Relaxed structures: P213 OsSi(110) on Pm-3m PbTiO3(110)

2 cells of OsSi(110) on 3 of PbTiO3(110), with [1-10] along [1-11]; the film is strained by +1.5% and +1.5% in the plane and −0.8% along its normal. The learned potential PET-MAD placed the film on the substrate, for up to three pairs of terminations. DFT then relaxed up to 6 Å on each side of the interface, with the rest of the substrate held and the rest of the film rigid, and the same atoms of each slab alone.

The interface (63 O, 56 Os, 21 Pb, 56 Si and 21 Ti atoms), relaxed in r2SCAN+rVV10:
217
Lattice="3.9296 5.5573 0 -7.8592 5.5573 0 0 0 57.6" pbc="T T F"
O -1.952 3.833 7.175
O 1.977 3.833 7.175
O -1.952 9.391 7.175
Pb -3.912 4.952 7.633
Pb 0.018 4.952 7.633
Pb -3.912 10.509 7.633
O -3.921 2.857 8.63
O 0.009 2.857 8.63
O -3.921 8.415 8.63
Ti -1.95 2.837 8.809
Ti 1.98 2.837 8.809
Ti -1.95 8.394 8.809
O -5.886 6.783 9.785
O -1.956 6.783 9.785
O 1.974 6.783 9.785
O -1.967 4.083 10.081
O 1.962 4.083 10.081
O -1.967 9.64 10.081
Ti -5.807 5.706 11.285
Ti -1.877 5.706 11.285
Ti 2.053 5.706 11.285
O -3.938 5.512 11.424
O -0.008 5.512 11.424
O -3.938 11.069 11.424
Pb -3.885 3.034 11.501
Pb 0.045 3.034 11.501
Pb -3.885 8.591 11.501
O -1.965 1.389 12.744
O -5.894 4.168 12.744
O -1.965 4.168 12.744
O 1.965 4.168 12.744
O -5.894 6.947 12.744
O -1.965 6.947 12.744
Pb 0 0 14.133
O -3.93 2.779 14.133
Ti -1.965 2.779 14.133
O 0 2.779 14.133
Ti 1.965 2.779 14.133
Pb -3.93 5.557 14.133
Pb 0 5.557 14.133
O -3.93 8.336 14.133
Ti -1.965 8.336 14.133
O -1.965 1.389 15.522
O -5.894 4.168 15.522
O -1.965 4.168 15.522
O 1.965 4.168 15.522
O -5.894 6.947 15.522
O -1.965 6.947 15.522
O 0 0 16.912
Pb -3.93 2.779 16.912
Pb 0 2.779 16.912
Ti -5.894 5.557 16.912
O -3.93 5.557 16.912
Ti -1.965 5.557 16.912
O 0 5.557 16.912
Ti 1.965 5.557 16.912
Pb -3.93 8.336 16.912
O -1.965 1.389 18.301
O -5.894 4.168 18.301
O -1.965 4.168 18.301
O 1.965 4.168 18.301
O -5.894 6.947 18.301
O -1.965 6.947 18.301
Pb 0 0 19.69
O -3.93 2.779 19.69
Ti -1.965 2.779 19.69
O 0 2.779 19.69
Ti 1.965 2.779 19.69
Pb -3.93 5.557 19.69
Pb 0 5.557 19.69
O -3.93 8.336 19.69
Ti -1.965 8.336 19.69
O -5.877 6.888 21.049
O -1.96 4.099 21.118
O 2.007 4.099 21.101
O -1.947 6.906 21.093
O 1.972 6.908 21.097
O -1.96 9.672 21.118
Pb -4.043 8.553 22.29
Pb -0.072 2.947 22.35
Pb -3.873 2.952 22.401
O -3.895 5.505 22.355
O -0.021 5.452 22.422
Ti -5.865 5.592 22.425
Ti -2.013 5.659 22.546
O -3.857 11.054 22.523
Ti 1.828 5.673 22.604
O 2.031 4.17 23.816
O -5.81 6.933 23.807
O -2.131 4.085 23.861
O -5.727 4.168 23.963
O -1.859 6.931 23.956
O 1.924 6.925 23.959
Ti -5.865 8.268 25.014
Ti -2.186 8.345 25.044
Pb -0.004 0.141 25.113
O 0.024 2.698 25.093
Ti -1.765 2.966 25.247
O -3.944 8.553 25.271
Pb -3.891 5.643 26.419
O -1.754 4.244 26.643
O -5.87 7.298 26.606
O 1.056 7.525 26.569
O -1.321 8.51 26.735
Pb 0.969 4.794 26.999
Si -0.205 7.677 27.686
Si -4.107 10.681 27.954
Si -1.753 4.16 28.344
Si -5.759 7.056 28.271
Os -1.689 1.534 28.472
Os -5.768 4.599 28.471
Os -3.335 5.938 29.226
Os -0.337 5.914 29.225
Os 0.573 3.137 29.284
Os -4.333 8.745 29.349
Si -2.099 7.92 29.84
Os -3.713 3.115 29.873
Si 1.899 5.076 29.97
Os 0.222 0.423 30.112
Si -1.166 2.328 30.629
Si -5.003 5.093 30.634
Si -2.034 5.207 31.073
Si -5.949 7.942 31.105
Si 0.207 7.011 31.628
Os 0.264 4.631 31.738
Os -3.633 7.368 31.732
Si -3.705 9.753 31.713
Os -2.204 3.224 32.5
Os -6.112 5.984 32.533
Os -1.195 8.784 32.512
Os 2.735 6.008 32.562
Si -0.027 2.429 33.348
Os 2.222 3.22 33.344
Si -3.957 5.207 33.348
Os -1.708 5.999 33.344
Si 0.954 5.2 33.923
Si -2.976 7.979 33.923
Si -0.042 7.963 34.443
Si -3.972 10.742 34.443
Os -1.681 1.866 35.02
Si -1.684 4.25 35.013
Os -5.611 4.645 35.02
Si -5.613 7.028 35.013
Os -0.2 5.989 35.83
Os -4.129 8.767 35.83
Os 0.795 3.222 35.863
Os -3.135 6.001 35.863
Os 0.257 0.441 36.672
Os -3.673 3.22 36.672
Si 1.938 5.207 36.676
Si -1.992 7.986 36.676
Si -1.011 2.422 37.252
Si -4.941 5.2 37.252
Si -2.007 5.184 37.772
Si -5.937 7.963 37.772
Os 0.284 4.645 38.349
Si 0.281 7.028 38.342
Os -3.646 7.424 38.349
Si -3.649 9.807 38.342
Os -2.165 3.21 39.158
Os -6.094 5.989 39.158
Os 2.76 6.001 39.191
Os -1.17 8.78 39.191
Si -0.027 2.429 40.005
Os 2.222 3.22 40.001
Si -3.957 5.207 40.005
Os -1.708 5.999 40.001
Si 0.954 5.2 40.58
Si -2.976 7.979 40.58
Si -0.042 7.963 41.101
Si -3.972 10.742 41.101
Os -1.681 1.866 41.677
Si -1.684 4.25 41.67
Os -5.611 4.645 41.677
Si -5.613 7.028 41.67
Os 0.795 3.222 42.52
Os -3.135 6.001 42.52
Os -0.2 5.989 42.487
Os -4.129 8.767 42.487
Os 0.257 0.441 43.33
Os -3.673 3.22 43.33
Si 1.938 5.207 43.334
Si -1.992 7.986 43.334
Si -1.011 2.422 43.909
Si -4.941 5.2 43.909
Si -2.007 5.184 44.429
Si -5.937 7.963 44.429
Os 0.284 4.645 45.006
Si 0.281 7.028 44.999
Os -3.646 7.424 45.006
Si -3.649 9.807 44.999
Os -2.168 3.23 45.799
Os -6.097 6.008 45.799
Os 2.747 6.019 45.821
Os -1.183 8.797 45.821
Si -0.006 2.499 46.637
Si -3.935 5.277 46.637
Os 2.249 3.212 46.65
Os -1.68 5.991 46.65
Si 0.922 5.202 47.244
Si -3.007 7.98 47.244
Si 0.031 8.087 47.7
Si -3.898 10.866 47.7
Os -1.652 1.873 48.251
Os -5.581 4.651 48.251
Si -1.63 4.365 48.542
Si -5.559 7.143 48.542
Os 0.741 3.383 49.096
Os -3.188 6.161 49.096
Os -0.146 6.192 49.119
Os -4.076 8.97 49.119
Si 2.061 5.25 49.826
Si -1.869 8.029 49.826
Os 0.393 0.568 49.878
Os -3.537 3.347 49.878
Si -1.056 2.514 50.457
Si -4.986 5.292 50.457

The strained slab of P213 OsSi(110) alone (56 Os and 56 Si atoms), relaxed in r2SCAN+rVV10:
112
Lattice="3.9296 5.5573 0 -7.8592 5.5573 0 0 0 35.84" pbc="T T F"
Si -0.223 7.961 6.597
Si -4.153 10.74 6.597
Os -1.821 1.673 7.233
Si -1.762 4.073 7.202
Os -5.75 4.452 7.233
Si -5.691 6.852 7.202
Os 0.549 3.064 7.991
Os -3.381 5.842 7.991
Os -0.442 5.925 8.003
Os -4.371 8.703 8.003
Si 1.809 5.06 8.473
Si -2.121 7.839 8.473
Os 0.174 0.341 8.849
Os -3.756 3.119 8.849
Si -1.181 2.262 9.392
Si -5.11 5.041 9.392
Si -2.055 5.148 9.824
Si -5.985 7.926 9.825
Os 0.268 4.586 10.431
Os -3.662 7.365 10.431
Si 0.187 6.949 10.459
Si -3.742 9.728 10.459
Os -2.212 3.193 11.284
Os -6.141 5.972 11.284
Os 2.702 5.976 11.313
Os -1.228 8.754 11.313
Si -0.054 2.399 12.096
Os 2.195 3.191 12.092
Si -3.983 5.178 12.096
Os -1.734 5.969 12.092
Si 0.927 5.171 12.671
Si -3.003 7.949 12.671
Si -0.069 7.933 13.191
Si -3.999 10.712 13.191
Os -1.708 1.837 13.768
Si -1.71 4.22 13.761
Os -5.637 4.616 13.768
Si -5.64 6.999 13.761
Os 0.768 3.193 14.611
Os -3.161 5.971 14.611
Os -0.226 5.959 14.578
Os -4.156 8.738 14.578
Os 0.23 0.412 15.42
Os -3.699 3.191 15.42
Si 1.911 5.178 15.424
Si -2.018 7.956 15.424
Si -1.038 2.392 16
Si -4.967 5.171 16
Si -2.034 5.155 16.52
Si -5.963 7.934 16.52
Os 0.257 4.616 17.096
Si 0.255 6.999 17.09
Os -3.673 7.394 17.096
Si -3.675 9.777 17.09
Os -2.191 3.181 17.906
Os -6.121 5.959 17.906
Os 2.733 5.971 17.939
Os -1.196 8.75 17.939
Os 2.195 3.191 18.749
Os -1.734 5.969 18.749
Si -0.054 2.399 18.753
Si -3.983 5.178 18.753
Si 0.927 5.171 19.328
Si -3.003 7.949 19.328
Si -0.069 7.933 19.849
Si -3.999 10.712 19.849
Os -1.708 1.837 20.425
Si -1.71 4.22 20.418
Os -5.637 4.616 20.425
Si -5.64 6.999 20.418
Os -0.226 5.959 21.235
Os -4.156 8.738 21.235
Os 0.768 3.193 21.268
Os -3.161 5.971 21.268
Os 0.23 0.412 22.078
Os -3.699 3.191 22.078
Si 1.911 5.178 22.081
Si -2.018 7.956 22.081
Si -1.038 2.392 22.657
Si -4.967 5.171 22.657
Si -2.034 5.155 23.177
Si -5.963 7.934 23.177
Si 0.255 6.999 23.747
Si -3.675 9.777 23.747
Os 0.257 4.616 23.754
Os -3.673 7.394 23.754
Os -2.194 3.2 24.547
Os -6.124 5.979 24.547
Os 2.72 5.989 24.569
Os -1.209 8.768 24.569
Si -0.032 2.469 25.385
Os 2.223 3.182 25.398
Si -3.962 5.248 25.385
Os -1.707 5.961 25.398
Si 0.896 5.172 25.992
Si -3.034 7.951 25.992
Si 0.005 8.057 26.448
Si -3.925 10.836 26.448
Os -1.678 1.843 26.999
Os -5.608 4.622 26.999
Si -1.657 4.335 27.289
Si -5.586 7.114 27.289
Os 0.715 3.353 27.844
Os -3.215 6.132 27.844
Os -0.173 6.162 27.866
Os -4.102 8.941 27.866
Os 0.366 0.538 28.626
Os -3.564 3.317 28.626
Si 2.034 5.221 28.574
Si -1.896 8 28.574
Si -1.083 2.484 29.205
Si -5.012 5.263 29.205
